Relaxed crystal structures

LiBi3S5 (C2/m), relaxed in r2SCAN:
{"group": "C2/m", "cell": {"a": 13.142, "b": 4.006, "c": 16.763, "beta": 94.59}, "sites": [["Li", "2a", 0, 0, 0], ["Li", "2d", 0, 0.5, 0.5], ["Bi", "4i", 0.0218, 0, 0.2814], ["Bi", "4i", 0.2398, 0, 0.606], ["Bi", "4i", 0.2816, 0, 0.1054], ["S", "4i", 0.0724, 0, 0.8645], ["S", "4i", 0.1308, 0, 0.4479], ["S", "4i", 0.3453, 0, 0.7544], ["S", "4i", 0.3536, 0, 0.9667], ["S", "4i", 0.3984, 0, 0.3547]]}

LaBi3S6 (P21/m), relaxed in r2SCAN:
{"group": "P2_1/m", "cell": {"a": 11.723, "b": 4.049, "c": 11.68, "beta": 106.45}, "sites": [["La", "2e", 0.1897, 0.25, 0.0404], ["Bi", "2e", 0.3348, 0.25, 0.4358], ["Bi", "2e", 0.5946, 0.25, 0.1545], ["Bi", "2e", 0.9784, 0.25, 0.693], ["S", "2e", 0.1163, 0.25, 0.466], ["S", "2e", 0.2523, 0.25, 0.8037], ["S", "2e", 0.5869, 0.25, 0.4103], ["S", "2e", 0.6109, 0.25, 0.9322], ["S", "2e", 0.7795, 0.25, 0.7568], ["S", "2e", 0.9627, 0.25, 0.1114]]}

LaBi3S6 (P21/m), relaxed in r2SCAN:
{"group": "P2_1/m", "cell": {"a": 11.367, "b": 4.033, "c": 11.012, "beta": 91.91}, "sites": [["La", "2e", 0.6805, 0.75, 0.5136], ["Bi", "2e", 0.5372, 0.25, 0.1785], ["S", "2e", 0.6294, 0.75, 0.0494], ["S", "2e", 0.7254, 0.25, 0.3253], ["S", "2e", 0.4578, 0.75, 0.3655], ["Bi", "2e", 1.0133, 0.75, 0.6832], ["Bi", "2e", 0.8329, 0.25, 0.9513], ["S", "2e", 0.8876, 0.25, 0.5597], ["S", "2e", 0.7918, 0.75, 0.7908], ["S", "2e", 0.0508, 0.25, 0.8748]]}

Bi3InS6 (R3m), relaxed in r2SCAN:
{"group": "R3m", "cell": {"a": 3.976, "c": 57.6}, "sites": [["Bi", "3a", 0, 0, 0], ["Bi", "3a", 0, 0, 0.1049], ["Bi", "3a", 0, 0, 0.504], ["In", "3a", 0, 0, 0.6041], ["S", "3a", 0, 0, 0.1959], ["S", "3a", 0, 0, 0.3003], ["S", "3a", 0, 0, 0.4129], ["S", "3a", 0, 0, 0.6918], ["S", "3a", 0, 0, 0.8044], ["S", "3a", 0, 0, 0.9176]]}

Bi3InS6 (P21/m), relaxed in r2SCAN:
{"group": "P2_1/m", "cell": {"a": 12.169, "b": 4.035, "c": 11.009, "beta": 97.76}, "sites": [["In", "2e", 0.5669, 0.25, 0.1243], ["Bi", "2e", 0.6379, 0.75, 0.4856], ["S", "2e", 0.6232, 0.75, -0.002], ["S", "2e", 0.6889, 0.25, 0.3131], ["S", "2e", 0.4394, 0.75, 0.3682], ["Bi", "2e", 0.9942, 0.75, 0.6682], ["Bi", "2e", 0.8536, 0.25, 0.9333], ["S", "2e", 0.8869, 0.25, 0.5454], ["S", "2e", 0.8051, 0.75, 0.7717], ["S", "2e", 0.0531, 0.25, 0.8793]]}

Bi3ScS6 (P21/m), no spin, relaxed in r2SCAN:
{"group": "P2_1/m", "cell": {"a": 11.208, "b": 3.953, "c": 10.678, "beta": 89.2}, "sites": [["Sc", "2e", 0.4925, 0.25, 0.1656], ["Bi", "2e", 0.6588, 0.75, 0.4443], ["S", "2e", 0.6, 0.75, 0.0571], ["S", "2e", 0.7047, 0.25, 0.2842], ["S", "2e", 0.447, 0.75, 0.3473], ["Bi", "2e", 0.9773, 0.75, 0.6733], ["Bi", "2e", 0.8264, 0.25, 0.9829], ["S", "2e", 0.8704, 0.25, 0.5487], ["S", "2e", 0.7672, 0.75, 0.8146], ["S", "2e", 0.04, 0.25, 0.8689]]}

Bi3SbS6 (P21/m), relaxed in r2SCAN:
{"group": "P2_1/m", "cell": {"a": 11.828, "b": 3.985, "c": 11.974, "beta": 107.42}, "sites": [["Bi", "2e", 0.0433, 0.25, 0.3373], ["Bi", "2e", 0.4266, 0.25, 0.8502], ["Bi", "2e", 0.653, 0.25, 0.5654], ["Sb", "2e", 0.8145, 0.25, 0.023], ["S", "2e", 0.0452, 0.25, 0.888], ["S", "2e", 0.2344, 0.25, 0.2721], ["S", "2e", 0.3948, 0.25, 0.0635], ["S", "2e", 0.4346, 0.25, 0.6063], ["S", "2e", 0.747, 0.25, 0.2008], ["S", "2e", 0.8758, 0.25, 0.5126]]}

Bi3SbS6 (P21/m), relaxed in r2SCAN:
{"group": "P2_1/m", "cell": {"a": 11.648, "b": 3.976, "c": 11.202, "beta": 89.19}, "sites": [["Sb", "2e", 0.6484, 0.75, 0.4558], ["Bi", "2e", 0.5094, 0.25, 0.1728], ["S", "2e", 0.618, 0.75, 0.0595], ["S", "2e", 0.7014, 0.25, 0.3082], ["S", "2e", 0.4521, 0.75, 0.3766], ["Bi", "2e", 0.977, 0.75, 0.6693], ["Bi", "2e", 0.8457, 0.25, 0.97], ["S", "2e", 0.8754, 0.25, 0.5554], ["S", "2e", 0.7884, 0.75, 0.8122], ["S", "2e", 0.048, 0.25, 0.8708]]}

Bi2SeS2 (R-3m), relaxed in r2SCAN:
{"group": "R-3m", "cell": {"a": 4.084, "c": 29.44}, "sites": [["Bi", "6c", 0, 0, 0.4006], ["Se", "3a", 0, 0, 0], ["S", "6c", 0, 0, 0.2186]]}

Bi2SeS2 (Pnma), relaxed in r2SCAN:
{"group": "Pnma", "cell": {"a": 11.782, "b": 4.054, "c": 11.348}, "sites": [["Bi", "4c", 0.5221, 0.25, 0.1677], ["Bi", "4c", 0.6578, 0.75, 0.4577], ["S", "4c", 0.6222, 0.75, 0.0529], ["S", "4c", 0.7103, 0.25, 0.3039], ["Se", "4c", 0.4444, 0.75, 0.3665]]}

Bi2SeS2 (Pnma), no spin, relaxed in r2SCAN:
{"group": "Pnma", "cell": {"a": 12.146, "b": 4.043, "c": 11.358}, "sites": [["Bi", "4c", 0.523, 0.25, 0.1782], ["Bi", "4c", 0.6479, 0.75, 0.4679], ["Se", "4c", 0.6279, 0.75, 0.0538], ["S", "4c", 0.7023, 0.25, 0.3145], ["S", "4c", 0.4537, 0.75, 0.3728]]}
